Relaxed structures from a DFT study of a neutral Al atom on Si's site in clean Si(111)-2×2 with adatoms

They can include metastable forms and reference structures, such as a clean host or a free molecule. Learned potentials proposed many of the starting structures, and made any amorphous part.

A slab (AlH12Si122, net moment 1 μB), relaxed in r2SCAN+rVV10 with the first 36 atoms held:
135
Lattice="13.3149 0 0 6.6575 11.5311 0 0 0 27.5" pbc="T T F"
H 4.438 0 6
H 11.096 0 6
H 1.11 1.922 6
H 7.767 1.922 6
H 4.438 3.844 6
H 11.096 3.844 6
H 7.767 5.766 6
H 14.425 5.766 6
H 4.438 7.687 6
H 11.096 7.687 6
H 7.767 9.609 6
H 14.425 9.609 6
Si 4.438 0 7.49
Si 11.096 0 7.49
Si 1.11 1.922 7.49
Si 7.767 1.922 7.49
Si 4.438 3.844 7.49
Si 11.096 3.844 7.49
Si 7.767 5.766 7.49
Si 14.425 5.766 7.49
Si 4.438 7.687 7.49
Si 11.096 7.687 7.49
Si 7.767 9.609 7.49
Si 14.425 9.609 7.49
Si 0 0 8.275
Si 6.657 0 8.275
Si 3.329 1.922 8.275
Si 9.986 1.922 8.275
Si 6.658 3.844 8.275
Si 13.315 3.844 8.275
Si 3.329 5.766 8.275
Si 9.986 5.766 8.275
Si 6.657 7.687 8.275
Si 13.315 7.687 8.275
Si 9.986 9.609 8.275
Si 16.644 9.609 8.275
Si 13.318 0.008 10.621
Si 3.322 1.922 10.622
Si 9.986 1.922 10.633
Si 13.318 3.836 10.621
Si 6.663 3.851 10.621
Si 3.329 5.765 10.632
Si 9.978 5.765 10.621
Si 6.661 7.682 10.621
Si 13.318 7.693 10.621
Si 9.986 9.61 10.632
Si 16.635 9.611 10.621
Si 13.32 11.525 10.621
Si 2.218 0.001 11.422
Si 8.877 0 11.427
Si 5.549 1.922 11.365
Si 12.204 1.922 11.426
Si 2.218 3.842 11.422
Si 8.877 3.844 11.427
Si 5.55 5.766 11.422
Si 12.204 5.764 11.365
Si 8.876 7.686 11.421
Si 15.534 7.689 11.421
Si 12.207 9.61 11.422
Si 18.862 9.611 11.366
Si 5.555 1.922 13.698
Si 12.202 5.759 13.697
Si 18.859 9.616 13.697
Si 2.213 0.007 13.783
Si 12.205 1.922 13.788
Si 8.876 3.848 13.789
Si 15.528 3.837 13.783
Si 5.556 5.768 13.783
Si 8.874 7.683 13.782
Si 15.531 7.692 13.782
Si 12.214 9.608 13.783
Si 15.534 11.527 13.789
Si 4.453 0.027 14.521
Si 7.741 1.922 14.541
Si 4.453 3.817 14.521
Si 11.11 3.869 14.546
Si 14.392 5.766 14.526
Si 4.455 7.715 14.526
Si 11.112 7.66 14.526
Si 7.735 9.609 14.526
Si 17.768 11.507 14.546
Si 14.419 1.922 14.596
Si 7.769 5.767 14.597
Si 14.427 9.608 14.596
Si 4.476 0.059 16.876
Si 7.718 1.923 16.896
Si 4.476 3.785 16.876
Si 11.126 3.898 16.901
Si 14.341 5.763 16.88
Si 11.135 7.614 16.88
Si 17.792 7.761 16.881
Si 7.684 9.613 16.88
Si 17.783 11.478 16.901
Si 14.401 1.923 16.966
Si 7.778 5.779 16.966
Si 14.435 9.597 16.966
Si 16.639 5.772 17.298
Si 9.982 9.602 17.298
Si 9.993 1.922 17.432
Si 3.308 1.922 17.746
Si 0 0.002 17.801
Si 13.315 3.843 17.801
Si 6.667 3.858 17.758
Si 9.984 5.766 17.801
Si 6.659 7.684 17.791
Si 13.317 7.692 17.791
Si 16.641 9.61 17.801
Si 13.324 11.518 17.759
Si 16.633 5.782 19.577
Si 9.976 9.601 19.577
Si 9.992 1.925 19.701
Si 3.341 1.925 20.148
Si 6.674 3.853 20.155
Si 13.228 3.95 20.198
Si 10.117 5.764 20.197
Si 13.237 7.543 20.194
Si 6.581 7.835 20.195
Si 16.774 9.616 20.198
Si 19.885 11.428 20.198
Si 13.333 11.526 20.155
Si 15.564 3.977 20.713
Si 5.417 5.804 20.712
Si 15.582 7.603 20.701
Si 8.925 7.777 20.701
Si 12.074 9.574 20.712
Si 8.906 11.403 20.714
Si 8.959 0.076 20.844
Si 5.561 1.923 20.804
Si 12.123 1.923 20.824
Si 8.958 3.773 20.844
Si 12.196 5.755 21.303
Si 18.854 9.623 21.3
Si 16.632 5.785 21.992
Si 9.975 9.593 21.992
Al 10.013 1.924 22.227

A slab (AlH12Si122, net moment 1 μB), relaxed in r2SCAN+rVV10 with the first 36 atoms held:
135
Lattice="13.3149 0 0 6.6575 11.5311 0 0 0 27.5" pbc="T T F"
H 4.438 0 6
H 11.096 0 6
H 1.11 1.922 6
H 7.767 1.922 6
H 4.438 3.844 6
H 11.096 3.844 6
H 7.767 5.766 6
H 14.425 5.766 6
H 4.438 7.687 6
H 11.096 7.687 6
H 7.767 9.609 6
H 14.425 9.609 6
Si 4.438 0 7.49
Si 11.096 0 7.49
Si 1.11 1.922 7.49
Si 7.767 1.922 7.49
Si 4.438 3.844 7.49
Si 11.096 3.844 7.49
Si 7.767 5.766 7.49
Si 14.425 5.766 7.49
Si 4.438 7.687 7.49
Si 11.096 7.687 7.49
Si 7.767 9.609 7.49
Si 14.425 9.609 7.49
Si 0 0 8.275
Si 6.657 0 8.275
Si 3.329 1.922 8.275
Si 9.986 1.922 8.275
Si 6.658 3.844 8.275
Si 13.315 3.844 8.275
Si 3.329 5.766 8.275
Si 9.986 5.766 8.275
Si 6.657 7.687 8.275
Si 13.315 7.687 8.275
Si 9.986 9.609 8.275
Si 16.644 9.609 8.275
Si 13.318 0.009 10.622
Si 3.321 1.922 10.621
Si 9.986 1.922 10.633
Si 13.317 3.836 10.62
Si 6.663 3.851 10.621
Si 3.329 5.765 10.633
Si 9.977 5.765 10.621
Si 6.66 7.683 10.622
Si 13.319 7.694 10.621
Si 9.987 9.61 10.633
Si 16.635 9.61 10.622
Si 13.321 11.525 10.62
Si 2.218 0.001 11.424
Si 8.877 0 11.427
Si 5.549 1.922 11.364
Si 12.205 1.922 11.426
Si 8.877 3.844 11.427
Si 15.531 3.842 11.421
Si 5.551 5.765 11.422
Si 12.205 5.765 11.364
Si 8.876 7.686 11.421
Si 15.533 7.688 11.423
Si 12.209 9.611 11.421
Si 18.861 9.612 11.366
Si 5.553 1.922 13.695
Si 12.202 5.762 13.694
Si 18.858 9.617 13.698
Si 2.215 0.006 13.785
Si 12.206 1.922 13.788
Si 8.876 3.849 13.79
Si 15.525 3.835 13.782
Si 5.558 5.766 13.783
Si 8.874 7.682 13.782
Si 15.531 7.69 13.784
Si 12.217 9.61 13.781
Si 15.534 11.526 13.79
Si 4.456 0.027 14.524
Si 7.738 1.922 14.538
Si 4.449 3.817 14.516
Si 11.112 3.871 14.543
Si 14.39 5.763 14.528
Si 4.456 7.714 14.522
Si 11.114 7.664 14.52
Si 7.734 9.608 14.524
Si 17.767 11.509 14.549
Si 14.418 1.92 14.601
Si 7.771 5.765 14.602
Si 14.43 9.607 14.601
Si 4.477 0.058 16.881
Si 7.691 1.931 16.893
Si 4.465 3.787 16.868
Si 11.132 3.926 16.898
Si 14.34 5.759 16.884
Si 11.138 7.625 16.871
Si 17.794 7.764 16.874
Si 7.679 9.613 16.876
Si 17.77 11.502 16.908
Si 14.399 1.916 16.973
Si 7.782 5.775 16.974
Si 14.442 9.593 16.973
Si 16.639 5.777 17.297
Si 9.977 9.604 17.299
Si 9.965 1.972 17.4
Si 3.307 1.919 17.751
Si 13.316 3.836 17.811
Si 6.645 3.862 17.761
Si 9.994 5.789 17.805
Si 6.66 7.681 17.785
Si 13.319 7.69 17.793
Si 16.65 9.613 17.804
Si 13.329 11.513 17.766
Si 19.965 11.528 17.808
Si 10.118 1.706 19.647
Si 16.596 5.761 19.575
Si 10.007 9.617 19.578
Si 3.325 1.896 20.153
Si 6.604 3.838 20.156
Si 13.214 3.928 20.212
Si 10.172 5.818 20.2
Si 13.267 7.539 20.197
Si 6.595 7.807 20.187
Si 16.821 9.546 20.202
Si 6.604 11.359 20.207
Si 13.355 11.522 20.167
Si 15.555 3.949 20.715
Si 5.389 5.789 20.696
Si 15.591 7.58 20.708
Si 8.948 7.782 20.685
Si 12.098 9.562 20.713
Si 8.922 11.38 20.726
Si 12.15 1.835 20.784
Si 5.539 1.9 20.805
Al 8.979 3.757 20.781
Si 15.68 11.529 20.791
Si 12.231 5.766 21.317
Si 5.566 9.575 21.33
Si 16.632 5.762 21.99
Si 9.994 9.572 21.992
Si 10.029 1.864 22.057

A slab (AlH12Si122, net moment 1 μB), relaxed in r2SCAN+rVV10 with the first 36 atoms held:
135
Lattice="13.3149 0 0 6.6575 11.5311 0 0 0 27.5" pbc="T T F"
H 4.438 0 6
H 11.096 0 6
H 1.11 1.922 6
H 7.767 1.922 6
H 4.438 3.844 6
H 11.096 3.844 6
H 7.767 5.766 6
H 14.425 5.766 6
H 4.438 7.687 6
H 11.096 7.687 6
H 7.767 9.609 6
H 14.425 9.609 6
Si 4.438 0 7.49
Si 11.096 0 7.49
Si 1.11 1.922 7.49
Si 7.767 1.922 7.49
Si 4.438 3.844 7.49
Si 11.096 3.844 7.49
Si 7.767 5.766 7.49
Si 14.425 5.766 7.49
Si 4.438 7.687 7.49
Si 11.096 7.687 7.49
Si 7.767 9.609 7.49
Si 14.425 9.609 7.49
Si 0 0 8.275
Si 6.657 0 8.275
Si 3.329 1.922 8.275
Si 9.986 1.922 8.275
Si 6.658 3.844 8.275
Si 13.315 3.844 8.275
Si 3.329 5.766 8.275
Si 9.986 5.766 8.275
Si 6.657 7.687 8.275
Si 13.315 7.687 8.275
Si 9.986 9.609 8.275
Si 16.644 9.609 8.275
Si 0.004 0.008 10.621
Si 3.32 1.922 10.621
Si 9.985 1.922 10.632
Si 13.319 3.837 10.621
Si 6.662 3.85 10.622
Si 3.329 5.765 10.633
Si 9.977 5.765 10.622
Si 6.661 7.68 10.621
Si 13.319 7.696 10.621
Si 9.987 9.611 10.633
Si 16.635 9.611 10.622
Si 13.319 11.525 10.622
Si 2.219 0.002 11.425
Si 8.875 0 11.427
Si 5.547 1.922 11.365
Si 12.204 1.922 11.422
Si 2.219 3.842 11.426
Si 8.875 3.844 11.427
Si 5.549 5.764 11.425
Si 12.206 5.767 11.361
Si 8.876 7.687 11.421
Si 15.534 7.688 11.421
Si 5.548 9.609 11.361
Si 12.207 9.611 11.425
Si 5.55 1.922 13.697
Si 12.205 5.764 13.69
Si 18.862 9.611 13.69
Si 2.216 0.008 13.788
Si 12.204 1.922 13.782
Si 2.216 3.836 13.788
Si 8.874 3.848 13.79
Si 5.556 5.765 13.787
Si 8.875 7.686 13.782
Si 15.533 7.689 13.781
Si 12.214 9.61 13.787
Si 15.531 11.527 13.79
Si 4.455 0.028 14.535
Si 7.731 1.922 14.54
Si 4.455 3.816 14.535
Si 11.113 3.874 14.532
Si 14.392 5.764 14.527
Si 4.455 7.714 14.525
Si 11.113 7.661 14.525
Si 7.734 9.611 14.526
Si 17.77 11.501 14.533
Si 14.415 1.922 14.595
Si 7.772 5.77 14.596
Si 14.429 9.605 14.596
Si 4.481 0.062 16.896
Si 7.709 1.923 16.893
Si 4.48 3.783 16.896
Si 11.129 3.905 16.881
Si 14.341 5.758 16.883
Si 11.136 7.614 16.88
Si 17.793 7.76 16.88
Si 7.683 9.617 16.882
Si 17.786 11.469 16.882
Si 14.395 1.922 16.964
Si 7.782 5.785 16.966
Si 14.439 9.59 16.965
Si 9.995 1.922 17.345
Si 16.64 5.772 17.304
Si 9.983 9.603 17.299
Si 13.31 0.003 17.808
Si 3.293 1.922 17.76
Si 13.31 3.841 17.807
Si 6.68 3.87 17.777
Si 9.988 5.765 17.803
Si 6.659 7.688 17.792
Si 13.317 7.687 17.793
Si 16.645 9.61 17.804
Si 13.339 11.505 17.776
Si 9.997 1.923 19.616
Si 16.628 5.786 19.584
Si 9.97 9.592 19.58
Si 3.212 1.924 20.165
Si 6.744 3.945 20.182
Si 13.185 3.96 20.209
Si 10.153 5.768 20.204
Si 13.244 7.518 20.197
Si 6.588 7.856 20.196
Si 16.81 9.608 20.204
Si 13.403 11.43 20.18
Si 19.84 11.415 20.211
Al 5.557 1.921 20.518
Si 15.516 3.999 20.715
Si 5.42 5.839 20.713
Si 15.585 7.614 20.713
Si 8.928 7.762 20.712
Si 12.077 9.535 20.709
Si 8.858 11.378 20.712
Si 9.035 0.105 20.776
Si 12.056 1.922 20.775
Si 9.033 3.74 20.775
Si 12.201 5.761 21.331
Si 18.859 9.611 21.332
Si 16.626 5.797 22.003
Si 9.969 9.58 21.998
Si 10.016 1.923 22.207

A slab (AlH12Si122, net moment 1 μB), relaxed in r2SCAN+rVV10 with the first 36 atoms held:
135
Lattice="13.3149 0 0 6.6575 11.5311 0 0 0 27.5" pbc="T T F"
H 4.438 0 6
H 11.096 0 6
H 1.11 1.922 6
H 7.767 1.922 6
H 4.438 3.844 6
H 11.096 3.844 6
H 7.767 5.766 6
H 14.425 5.766 6
H 4.438 7.687 6
H 11.096 7.687 6
H 7.767 9.609 6
H 14.425 9.609 6
Si 4.438 0 7.49
Si 11.096 0 7.49
Si 1.11 1.922 7.49
Si 7.767 1.922 7.49
Si 4.438 3.844 7.49
Si 11.096 3.844 7.49
Si 7.767 5.766 7.49
Si 14.425 5.766 7.49
Si 4.438 7.687 7.49
Si 11.096 7.687 7.49
Si 7.767 9.609 7.49
Si 14.425 9.609 7.49
Si 0 0 8.275
Si 6.657 0 8.275
Si 3.329 1.922 8.275
Si 9.986 1.922 8.275
Si 6.658 3.844 8.275
Si 13.315 3.844 8.275
Si 3.329 5.766 8.275
Si 9.986 5.766 8.275
Si 6.657 7.687 8.275
Si 13.315 7.687 8.275
Si 9.986 9.609 8.275
Si 16.644 9.609 8.275
Si 13.318 0.008 10.622
Si 3.316 1.922 10.619
Si 9.986 1.922 10.634
Si 13.318 3.836 10.622
Si 6.662 3.851 10.622
Si 3.329 5.765 10.634
Si 9.978 5.765 10.622
Si 6.664 7.677 10.619
Si 13.321 7.698 10.619
Si 9.986 9.61 10.634
Si 16.635 9.61 10.622
Si 13.32 11.525 10.622
Si 2.217 0.001 11.425
Si 8.876 -0.001 11.429
Si 5.543 1.922 11.356
Si 12.205 1.922 11.428
Si 8.876 3.844 11.429
Si 15.532 3.843 11.426
Si 5.55 5.765 11.426
Si 12.208 5.77 11.356
Si 8.877 7.686 11.425
Si 15.534 7.689 11.425
Si 5.55 9.605 11.356
Si 12.207 9.61 11.426
Si 5.54 1.922 13.684
Si 12.209 5.772 13.683
Si 5.552 9.603 13.683
Si 2.212 0.006 13.789
Si 12.206 1.922 13.791
Si 8.876 3.848 13.792
Si 15.527 3.838 13.789
Si 5.557 5.766 13.789
Si 8.875 7.683 13.787
Si 15.532 7.693 13.787
Si 12.214 9.609 13.789
Si 15.533 11.527 13.793
Si 4.452 0.027 14.526
Si 7.72 1.922 14.525
Si 4.452 3.816 14.526
Si 11.12 3.887 14.529
Si 14.392 5.767 14.53
Si 4.456 7.715 14.53
Si 11.113 7.66 14.53
Si 7.734 9.608 14.53
Si 17.778 11.488 14.528
Si 14.418 1.922 14.605
Si 7.77 5.766 14.605
Si 14.428 9.609 14.605
Si 4.478 0.059 16.884
Si 7.696 1.923 16.876
Si 4.478 3.785 16.883
Si 11.137 3.918 16.879
Si 14.34 5.76 16.888
Si 11.133 7.612 16.887
Si 17.79 7.763 16.888
Si 7.682 9.616 16.888
Si 17.795 11.457 16.878
Si 14.4 1.923 16.978
Si 7.778 5.778 16.978
Si 14.436 9.598 16.978
Si 9.995 1.921 17.217
Si 16.639 5.772 17.304
Si 9.982 9.602 17.304
Si 13.311 0.004 17.817
Si 3.309 1.922 17.755
Si 13.311 3.841 17.817
Si 6.67 3.857 17.775
Si 9.984 5.762 17.817
Si 6.658 7.685 17.798
Si 13.316 7.691 17.798
Si 16.642 9.614 17.816
Si 13.327 11.519 17.774
Al 9.991 1.929 19.537
Si 16.631 5.783 19.584
Si 9.974 9.602 19.585
Si 3.338 1.925 20.158
Si 6.666 3.853 20.183
Si 13.229 3.958 20.226
Si 10.125 5.773 20.225
Si 13.238 7.545 20.202
Si 6.582 7.834 20.202
Si 16.783 9.608 20.226
Si 19.886 11.42 20.226
Si 13.325 11.526 20.183
Si 15.568 3.98 20.725
Si 5.411 5.808 20.723
Si 15.581 7.599 20.712
Si 8.925 7.782 20.712
Si 12.069 9.571 20.723
Si 8.909 11.401 20.726
Si 8.955 0.063 20.789
Si 5.555 1.923 20.83
Si 12.136 1.924 20.779
Si 8.952 3.788 20.791
Si 12.203 5.766 21.332
Si 18.861 9.612 21.329
Si 10.004 1.924 22.007
Si 16.632 5.787 21.999
Si 9.974 9.593 22

A slab (AlH12Si122, net moment 1 μB), relaxed in r2SCAN+rVV10 with the first 36 atoms held:
135
Lattice="13.3149 0 0 6.6575 11.5311 0 0 0 27.5" pbc="T T F"
H 4.438 0 6
H 11.096 0 6
H 1.11 1.922 6
H 7.767 1.922 6
H 4.438 3.844 6
H 11.096 3.844 6
H 7.767 5.766 6
H 14.425 5.766 6
H 4.438 7.687 6
H 11.096 7.687 6
H 7.767 9.609 6
H 14.425 9.609 6
Si 4.438 0 7.49
Si 11.096 0 7.49
Si 1.11 1.922 7.49
Si 7.767 1.922 7.49
Si 4.438 3.844 7.49
Si 11.096 3.844 7.49
Si 7.767 5.766 7.49
Si 14.425 5.766 7.49
Si 4.438 7.687 7.49
Si 11.096 7.687 7.49
Si 7.767 9.609 7.49
Si 14.425 9.609 7.49
Si 0 0 8.275
Si 6.657 0 8.275
Si 3.329 1.922 8.275
Si 9.986 1.922 8.275
Si 6.658 3.844 8.275
Si 13.315 3.844 8.275
Si 3.329 5.766 8.275
Si 9.986 5.766 8.275
Si 6.657 7.687 8.275
Si 13.315 7.687 8.275
Si 9.986 9.609 8.275
Si 16.644 9.609 8.275
Si 0.004 0.008 10.621
Si 3.321 1.922 10.622
Si 9.985 1.923 10.633
Si 13.318 3.837 10.62
Si 6.662 3.851 10.622
Si 3.33 5.765 10.633
Si 9.978 5.765 10.621
Si 6.661 7.68 10.621
Si 13.319 7.695 10.621
Si 9.986 9.61 10.632
Si 16.635 9.609 10.62
Si 13.318 11.525 10.622
Si 2.219 0.001 11.424
Si 5.548 1.923 11.368
Si 12.205 1.922 11.423
Si 2.217 3.842 11.421
Si 8.875 3.846 11.427
Si 5.55 5.766 11.427
Si 12.206 5.765 11.364
Si 8.876 7.686 11.419
Si 15.534 7.688 11.423
Si 5.547 9.61 11.364
Si 12.207 9.61 11.424
Si 15.533 11.529 11.421
Si 5.55 1.926 13.701
Si 12.207 5.765 13.695
Si 18.861 9.61 13.695
Si 2.214 0.006 13.786
Si 12.209 1.923 13.784
Si 2.214 3.837 13.781
Si 8.871 3.853 13.79
Si 5.558 5.766 13.79
Si 8.873 7.681 13.778
Si 15.533 7.691 13.784
Si 12.213 9.608 13.786
Si 15.531 11.524 13.781
Si 4.454 0.028 14.528
Si 7.741 1.918 14.532
Si 4.448 3.819 14.532
Si 11.11 3.872 14.531
Si 14.396 5.764 14.529
Si 4.456 7.714 14.531
Si 11.109 7.659 14.524
Si 7.736 9.606 14.524
Si 17.766 11.506 14.529
Si 14.421 1.923 14.597
Si 7.771 5.772 14.611
Si 14.427 9.607 14.597
Si 4.473 0.061 16.886
Si 7.691 1.938 16.887
Si 4.489 3.786 16.886
Si 11.134 3.915 16.887
Si 14.354 5.764 16.885
Si 11.128 7.61 16.878
Si 4.48 7.757 16.887
Si 7.683 9.599 16.878
Si 17.786 11.469 16.884
Si 14.411 1.922 16.968
Si 7.765 5.763 16.984
Si 14.43 9.598 16.968
Si 9.987 1.929 17.329
Si 3.334 5.769 17.329
Si 9.981 9.6 17.301
Si 3.313 1.927 17.764
Si 13.318 3.843 17.796
Si 6.661 3.85 17.804
Si 9.979 5.762 17.81
Si 6.657 7.68 17.81
Si 13.31 7.688 17.782
Si 16.64 9.612 17.795
Si 6.66 11.528 17.782
Si 13.327 11.52 17.763
Si 10.017 1.939 19.61
Si 16.635 5.805 19.61
Si 9.964 9.58 19.579
Si 3.334 1.9 20.168
Si 13.24 3.975 20.198
Si 10.178 5.765 20.216
Si 13.232 7.55 20.178
Si 6.557 7.854 20.216
Si 16.792 9.614 20.197
Si 19.889 11.394 20.178
Si 13.289 11.525 20.168
Al 6.654 3.843 20.32
Si 8.975 0.106 20.725
Si 12.146 1.904 20.7
Si 15.573 3.984 20.725
Si 15.544 7.631 20.7
Si 8.914 7.756 20.715
Si 12.068 9.552 20.705
Si 8.892 11.388 20.706
Si 9.047 3.748 20.817
Si 5.374 5.866 20.817
Si 5.504 1.849 20.947
Si 12.237 5.776 21.33
Si 18.853 9.643 21.33
Si 10.097 1.905 22.014
Si 16.57 5.856 22.014
Si 9.968 9.582 21.99

A slab (AlH12Si122, net moment 1 μB), relaxed in r2SCAN+rVV10 with the first 36 atoms held:
135
Lattice="13.3149 0 0 6.6575 11.5311 0 0 0 27.5" pbc="T T F"
H 4.438 0 6
H 11.096 0 6
H 1.11 1.922 6
H 7.767 1.922 6
H 4.438 3.844 6
H 11.096 3.844 6
H 7.767 5.766 6
H 14.425 5.766 6
H 4.438 7.687 6
H 11.096 7.687 6
H 7.767 9.609 6
H 14.425 9.609 6
Si 4.438 0 7.49
Si 11.096 0 7.49
Si 1.11 1.922 7.49
Si 7.767 1.922 7.49
Si 4.438 3.844 7.49
Si 11.096 3.844 7.49
Si 7.767 5.766 7.49
Si 14.425 5.766 7.49
Si 4.438 7.687 7.49
Si 11.096 7.687 7.49
Si 7.767 9.609 7.49
Si 14.425 9.609 7.49
Si 0 0 8.275
Si 6.657 0 8.275
Si 3.329 1.922 8.275
Si 9.986 1.922 8.275
Si 6.658 3.844 8.275
Si 13.315 3.844 8.275
Si 3.329 5.766 8.275
Si 9.986 5.766 8.275
Si 6.657 7.687 8.275
Si 13.315 7.687 8.275
Si 9.986 9.609 8.275
Si 16.644 9.609 8.275
Si 13.316 0.009 10.622
Si 3.315 1.922 10.618
Si 9.986 1.922 10.635
Si 6.664 3.85 10.623
Si 13.316 3.836 10.622
Si 3.329 5.765 10.634
Si 9.978 5.763 10.622
Si 6.664 7.676 10.618
Si 13.322 7.699 10.618
Si 9.986 9.61 10.634
Si 16.635 9.612 10.622
Si 13.321 11.526 10.622
Si 2.216 0.001 11.424
Si 8.877 0.001 11.435
Si 5.541 1.922 11.354
Si 12.203 1.922 11.434
Si 8.877 3.843 11.435
Si 15.531 3.843 11.424
Si 5.55 5.764 11.423
Si 12.209 5.772 11.354
Si 8.877 7.685 11.423
Si 15.535 7.69 11.423
Si 5.551 9.603 11.353
Si 12.207 9.611 11.423
Si 5.545 1.922 13.681
Si 12.207 5.769 13.679
Si 5.549 9.606 13.679
Si 2.212 0.006 13.786
Si 8.879 0 13.801
Si 12.2 1.922 13.799
Si 8.879 3.844 13.801
Si 15.527 3.838 13.786
Si 5.556 5.766 13.786
Si 8.875 7.683 13.785
Si 15.533 7.693 13.785
Si 12.214 9.609 13.786
Si 4.452 0.028 14.522
Si 7.717 1.922 14.54
Si 4.452 3.815 14.522
Si 11.122 3.89 14.545
Si 14.391 5.768 14.527
Si 4.457 7.715 14.527
Si 11.114 7.66 14.526
Si 7.733 9.607 14.527
Si 17.78 11.485 14.544
Si 14.417 1.922 14.6
Si 7.77 5.765 14.6
Si 14.428 9.609 14.599
Si 4.457 0.055 16.881
Si 7.629 1.923 16.889
Si 4.457 3.79 16.88
Si 11.17 3.977 16.892
Si 14.352 5.775 16.886
Si 11.138 7.632 16.885
Si 4.48 7.744 16.885
Si 7.695 9.601 16.886
Si 17.828 11.398 16.891
Si 14.395 1.923 16.972
Si 7.779 5.775 16.972
Si 14.437 9.601 16.971
Al 9.996 1.921 17.21
Si 16.638 5.772 17.298
Si 9.981 9.602 17.299
Si 3.302 1.923 17.748
Si 6.64 3.864 17.752
Si 13.331 3.862 17.796
Si 9.991 5.791 17.795
Si 6.66 7.68 17.792
Si 13.318 7.696 17.792
Si 16.649 9.585 17.795
Si 6.674 11.514 17.796
Si 13.297 11.513 17.751
Si 9.996 1.928 19.615
Si 16.633 5.783 19.583
Si 9.975 9.603 19.583
Si 3.333 1.926 20.15
Si 6.66 0.006 20.154
Si 6.659 3.843 20.154
Si 13.223 3.97 20.199
Si 10.137 5.773 20.197
Si 13.24 7.548 20.195
Si 6.584 7.831 20.196
Si 16.795 9.609 20.197
Si 19.879 11.409 20.199
Si 8.981 0.11 20.741
Si 12.082 1.924 20.734
Si 8.979 3.741 20.742
Si 15.561 3.978 20.726
Si 5.417 5.804 20.726
Si 15.583 7.605 20.713
Si 8.927 7.776 20.714
Si 12.074 9.575 20.725
Si 8.902 11.404 20.727
Si 5.548 1.924 20.828
Si 12.203 5.767 21.327
Si 18.86 9.612 21.324
Si 16.631 5.786 22.006
Si 9.974 9.594 22.006
Si 10.001 1.925 22.08

A slab (AlH12Si122, net moment 1 μB), relaxed in r2SCAN+rVV10 with the first 36 atoms held:
135
Lattice="13.3149 0 0 6.6575 11.5311 0 0 0 27.5" pbc="T T F"
H 4.438 0 6
H 11.096 0 6
H 1.11 1.922 6
H 7.767 1.922 6
H 4.438 3.844 6
H 11.096 3.844 6
H 7.767 5.766 6
H 14.425 5.766 6
H 4.438 7.687 6
H 11.096 7.687 6
H 7.767 9.609 6
H 14.425 9.609 6
Si 4.438 0 7.49
Si 11.096 0 7.49
Si 1.11 1.922 7.49
Si 7.767 1.922 7.49
Si 4.438 3.844 7.49
Si 11.096 3.844 7.49
Si 7.767 5.766 7.49
Si 14.425 5.766 7.49
Si 4.438 7.687 7.49
Si 11.096 7.687 7.49
Si 7.767 9.609 7.49
Si 14.425 9.609 7.49
Si 0 0 8.275
Si 6.657 0 8.275
Si 3.329 1.922 8.275
Si 9.986 1.922 8.275
Si 6.658 3.844 8.275
Si 13.315 3.844 8.275
Si 3.329 5.766 8.275
Si 9.986 5.766 8.275
Si 6.657 7.687 8.275
Si 13.315 7.687 8.275
Si 9.986 9.609 8.275
Si 16.644 9.609 8.275
Si 0.004 0.008 10.622
Si 3.322 1.923 10.622
Si 9.983 1.923 10.633
Si 13.315 3.837 10.619
Si 6.662 3.851 10.623
Si 3.331 5.764 10.633
Si 9.976 5.765 10.622
Si 6.661 7.679 10.622
Si 13.319 7.695 10.622
Si 9.988 9.612 10.631
Si 16.637 9.606 10.619
Si 13.319 11.527 10.622
Si 2.219 0.003 11.423
Si 5.549 1.924 11.373
Si 12.204 1.922 11.422
Si 8.874 3.846 11.432
Si 15.527 3.842 11.417
Si 5.551 5.765 11.432
Si 12.204 5.766 11.364
Si 8.878 7.69 11.418
Si 15.535 7.686 11.421
Si 5.549 9.608 11.364
Si 12.208 9.611 11.423
Si 15.536 11.525 11.417
Si 5.553 1.931 13.708
Si 12.205 5.766 13.696
Si 5.548 9.609 13.696
Si 2.215 0.009 13.785
Si 12.207 1.923 13.783
Si 15.527 3.838 13.774
Si 8.867 3.852 13.796
Si 5.56 5.762 13.796
Si 8.873 7.682 13.776
Si 15.534 7.689 13.783
Si 12.214 9.61 13.785
Si 15.532 11.523 13.774
Si 4.456 0.03 14.526
Si 7.747 1.91 14.536
Si 4.438 3.82 14.536
Si 11.108 3.872 14.53
Si 14.393 5.764 14.528
Si 4.456 7.712 14.53
Si 11.11 7.663 14.524
Si 7.739 9.61 14.524
Si 17.768 11.503 14.528
Si 14.418 1.924 14.595
Si 7.774 5.778 14.617
Si 14.43 9.605 14.595
Si 4.478 0.07 16.884
Si 7.721 1.892 16.885
Si 4.435 3.789 16.885
Si 11.125 3.912 16.888
Si 14.33 5.772 16.887
Si 11.149 7.63 16.88
Si 4.482 7.748 16.887
Si 7.69 9.628 16.881
Si 17.805 11.452 16.886
Si 14.389 1.92 16.967
Si 7.797 5.819 16.983
Si 14.439 9.578 16.967
Si 10.003 1.901 17.308
Si 16.618 5.77 17.308
Si 9.987 9.611 17.298
Si 3.285 1.93 17.741
Si 13.343 11.498 17.741
Si 0.003 0.004 17.787
Si 13.308 3.844 17.79
Si 9.994 5.789 17.787
Si 6.673 7.707 17.787
Si 13.316 7.693 17.788
Si 16.646 9.604 17.79
Al 6.666 3.86 17.854
Si 9.981 1.947 19.597
Si 3.344 5.778 19.598
Si 9.979 9.607 19.581
Si 6.658 0.02 20.145
Si 3.343 1.935 20.145
Si 13.23 3.982 20.193
Si 10.148 5.782 20.194
Si 13.242 7.553 20.186
Si 6.586 7.837 20.194
Si 16.802 9.608 20.192
Si 19.886 11.404 20.186
Si 6.656 3.849 20.358
Si 8.98 0.102 20.729
Si 12.11 1.924 20.713
Si 15.567 3.987 20.729
Si 15.579 7.61 20.713
Si 8.929 7.782 20.713
Si 12.081 9.582 20.718
Si 8.91 11.413 20.719
Si 8.985 3.763 20.786
Si 5.417 5.821 20.787
Si 5.54 1.912 20.894
Si 12.21 5.774 21.329
Si 18.864 9.619 21.329
Si 10.051 1.914 22.028
Si 16.6 5.82 22.028
Si 9.978 9.601 22.003
